Relaxed structures: amorphous In73Si21Ga6 oxide

A learned potential made each cell by melting and quenching, and DFT then relaxed it at 0 K.

A cell of the glass, with its volume free (Ga2In28O61Si8), relaxed in r2SCAN+rVV10:
99
Lattice="10.8329 0 0 0 10.8329 0 0 0 10.8329" pbc="T T T"
In 8.637 0.546 0.063
O 7.764 5.689 0.253
O 1.519 6.418 0.262
O 0.643 2.886 0.529
In 2.211 9.932 0.513
O 4.139 0.351 0.633
O 8.764 2.609 1.133
O 3.738 8.665 1.09
O 5.844 3.442 1.273
Si 4.267 3.36 1.356
O 3.264 4.66 1.413
O 7.132 0.049 1.54
Si 10.215 3.288 1.508
O 9.959 4.899 1.511
In 3.628 6.687 1.504
O 9.405 7.367 1.543
Si 8.645 5.897 1.606
O 6.697 8.179 1.614
O 9.668 0.092 1.83
In 5.315 9.909 1.792
In 8.562 9.229 2.273
O 1.59 10.77 2.271
In 1.856 1.929 2.617
O 3.825 2.499 2.705
In 0.243 7.181 2.798
O 0.026 2.809 2.921
O 2.197 7.374 2.949
In 8.244 1.359 3.016
O 7.82 5.754 2.995
O 4.593 6.85 3.505
In 6.572 7.315 3.601
O 10.269 8.882 3.71
O 4.694 9.582 3.837
Ga 0.583 10.383 3.804
O 6.422 1.081 3.938
Ga 3.316 8.332 4.146
O 10.25 6.021 4.212
O 7.531 9.117 4.237
O 8.652 2.983 4.281
O 5.691 4.494 4.279
O 9.757 0.435 4.48
In 5.138 2.568 4.488
O 1.471 1.27 4.619
O 1.907 9.484 4.874
In 10.484 2.349 5.107
In 7.634 4.541 5.071
In 6.021 10.389 5.319
O 0.753 4.087 5.478
Si 10.675 5.449 5.615
In 4.599 5.785 5.561
In 9.16 9.661 5.646
O 6.788 6.511 5.72
O 4.554 1.121 5.939
O 3.41 7.475 5.851
In 2.562 0.481 6.226
O 3.77 3.979 6.206
O 9.274 5.069 6.42
O 6.659 3.08 6.522
O 0.802 6.298 6.617
In 1.528 8.273 6.686
O 7.485 0.119 6.888
O 8.672 8.12 6.894
Si 7.197 7.466 7.038
O 6.054 8.683 6.955
O 10.821 9.645 7.024
O 10.105 1.971 7.094
In 1.942 4.259 7.227
O 2.239 2.132 7.548
In 4.822 2.683 7.54
O 2.923 9.751 7.463
In 8.15 2.116 7.638
O 4.848 6.258 7.778
In 4.167 8.24 8.05
In 9.393 5.411 8.522
O 7.418 6.648 8.454
O 2.191 7.5 8.716
In 6.486 10.446 8.739
In 0.549 1.836 8.795
O 0.524 4.099 8.833
In 9.868 9.219 8.824
O 4.677 1.091 8.901
O 3.129 4.778 8.987
O 8.581 3.666 9.086
O 5.581 4.017 9.09
Si 4.653 5.356 9.119
O 10.418 7.063 9.203
O 10.07 0.418 9.442
O 7.276 1.434 9.536
O 5.354 8.974 9.61
O 2.141 0.715 9.94
Si 1.063 7.396 9.869
O 8.073 9.327 9.885
Si 3.682 1.197 10.176
In 6.749 7.527 10.364
In 7.132 3.569 10.52
In 1.809 4.406 10.543
O 4.906 6.257 10.46
O 0.687 8.876 10.458
O 3.559 2.724 10.815

A cell of the glass, with its volume free (Ga3In27O61Si8), relaxed in r2SCAN+rVV10:
99
Lattice="10.8471 0 0 0 10.8471 0 0 0 10.8471" pbc="T T T"
O 8.357 4.204 0.154
O 6.252 6.426 0.196
O 3.93 1.38 0.333
O 0.414 4.225 0.487
In 7.71 8.192 0.658
Ga 4.469 10.429 0.734
O 9.454 1.941 0.925
O 1.182 1.286 1.016
In 2.027 8.116 1.145
In 10.309 10.809 1.136
O 2.807 3.871 1.225
In 9.844 5.653 1.406
O 8.386 10.048 1.414
O 3.444 6.587 1.5
Ga 5.222 6.707 1.721
In 7.34 0.963 1.799
O 6.377 2.896 1.889
O 3.41 9.51 1.954
In 4.377 2.5 2.056
O 5.97 8.343 2.088
O 0.63 9.401 2.144
O 0.845 6.561 2.173
O 5.411 0.321 2.276
In 0.338 2.851 2.28
O 8.788 7.317 2.645
O 9.573 4.187 2.902
In 2.505 5.266 2.865
O 2.865 1.446 3.107
In 7.359 4.065 3.161
O 5.954 5.815 3.16
O 10.715 1.052 3.319
Ga 5.13 9.626 3.311
In 10.633 7.885 3.467
O 8.139 1.717 3.61
In 1.846 10.566 3.63
O 4.16 3.911 3.652
O 1.353 3.849 4.05
In 7.199 7.336 4.239
O 6.674 9.405 4.333
Si 9.478 1.258 4.4
O 7.856 5.346 4.725
O 2.999 6.157 4.722
O 3.769 9.643 4.669
In 3.126 2.537 4.847
O 1.032 8.907 4.766
O 10.805 6.265 4.96
In 9.644 4.532 5.157
In 5.001 5.19 5.193
O 9.462 10.774 5.309
O 9.818 2.492 5.476
O 1.944 0.924 5.611
O 4.929 1.419 5.567
In 2.716 7.994 5.605
O 5.513 7.094 5.814
O 6.26 3.699 5.93
In 7.625 10.141 5.986
In 1.635 4.93 6.051
O 8.201 8.021 6.218
O 7.482 1.401 6.427
Si 6.082 2.212 6.457
O 3.558 4.081 6.518
In 4.063 10.637 6.619
In 10.173 7.237 6.685
O 1.092 3.114 7.018
Si 1.579 1.578 7.081
O 1.592 6.74 7.084
O 9.801 5.293 7.32
In 9.43 1.648 7.402
O 2.864 9.098 7.443
O 5.929 9.844 7.359
In 6.478 7.711 7.585
O 0.447 0.692 7.838
O 3.048 1.366 7.8
O 5.619 2.019 8.048
O 10.303 8.783 7.959
O 8.478 10.742 8.202
In 3.884 3.258 8.471
O 7.049 5.844 8.581
In 2.784 6.917 8.776
O 4.825 6.896 8.831
In 1.228 9.689 8.753
O 9.178 2.881 9.042
Si 9.188 9.462 8.961
In 6.476 0.305 9.055
In 8.954 5.229 9.21
O 7.878 8.577 9.32
O 2.372 5.026 9.506
Si 5.77 5.76 9.615
O 5.066 4.34 9.756
O 2.13 2.628 9.882
O 1.627 8.004 10.003
O 10.232 9.999 10.075
O 2.417 10.624 10.121
O 5.676 9.855 10.403
O 7.325 1.582 10.492
Si 8.576 2.642 10.563
Si 2.347 1.238 10.748
Si 1.91 4.075 10.711
O 9.273 6.781 10.666
